K2CP2 (I4/mmm)

K2CP2 was modelled from K2CN2 (I4/mmm; itself a constructed crystal) by replacing N by P.

We optimised the atoms and lattice with plane-wave r2SCAN in VASP, keeping the symmetry. For comparison we relaxed it with the hybrid HSE06 (VASP), PBEsol (Quantum ESPRESSO) and the machine-learned potential SevenNet-0.

Computing times, on virtual CPUs of a shared Intel Xeon server
Method | k-points | One run
r2SCAN (VASP) | 7×7×7 | not given
r2SCAN (GPAW) | 7×7×7 | 3.9 min on 8 CPUs
PBEsol (Quantum ESPRESSO) | 7×7×7 | not given
rSCAN (VASP) | 7×7×7 | not given
v2-sregTM (VASP) | 7×7×7 | not given
HSE06 (VASP) | 4×4×4 | not given
DD-r2SCANH (VASP) | 4×4×4 | not given
SevenNet-0 | n/a | under 1 s on 1 CPU
One run is the wall time to compute the 5-atom cell from scratch, at fixed geometry with those k-points, plus any analysis of its bands, orbitals and charges, which differs between methods. One run of DD-r2SCANH (VASP) leaves out the run for its permittivity. Semilocal runs correct the energies, forces and stresses of HSE06 (VASP) for a coarse k-mesh, and a single run's time leaves them out.

The cell's proportions changed by 24% as it relaxed. A machine-learned potential finds that this structure, once disturbed, distorts and gains at least 79 meV per atom. The formation energy's elemental references include diamond-cubic C and orthorhombic P.

{"space_group": "I4/mmm (No. 139)", "abc_angstrom": [6.453, 6.453, 9.101], "angles": [90, 90, 90], "sites": [["C", "2a", 0, 0, 0], ["P", "4e", 0, 0, 0.1808], ["K", "4d", 0, 0.5, 0.25]]}

K has 4 P at 3.29 Å.

Band gap (eV): r2SCAN gives 1.78, HSE06 gives 2.22, PBEsol gives 1.47
Formation energy (eV/atom): r2SCAN gives −0.168, HSE06 gives −0.072, PBEsol gives −0.001, SevenNet-0 gives −0.171
Volume per atom (Å³): r2SCAN gives 37.90, HSE06 gives 40.18, PBEsol gives 36.78, SevenNet-0 gives 42.64
Harmonic-mean electron mass (m_e): r2SCAN gives 0.907
Harmonic-mean hole mass (m_e): r2SCAN gives 0.92

In r2SCAN the gap is indirect; the valence edge is mainly P p; the conduction edge is mainly C p. The hybrid DD-r2SCANH in the program VASP disagrees on the band gap, giving 3.22 eV. Local-orbital PBEsol+D3 in the program SIESTA has no result, as it relaxes the crystal to another structure.

At 0 K, SevenNet-0 finds almost no stiffness against one strain.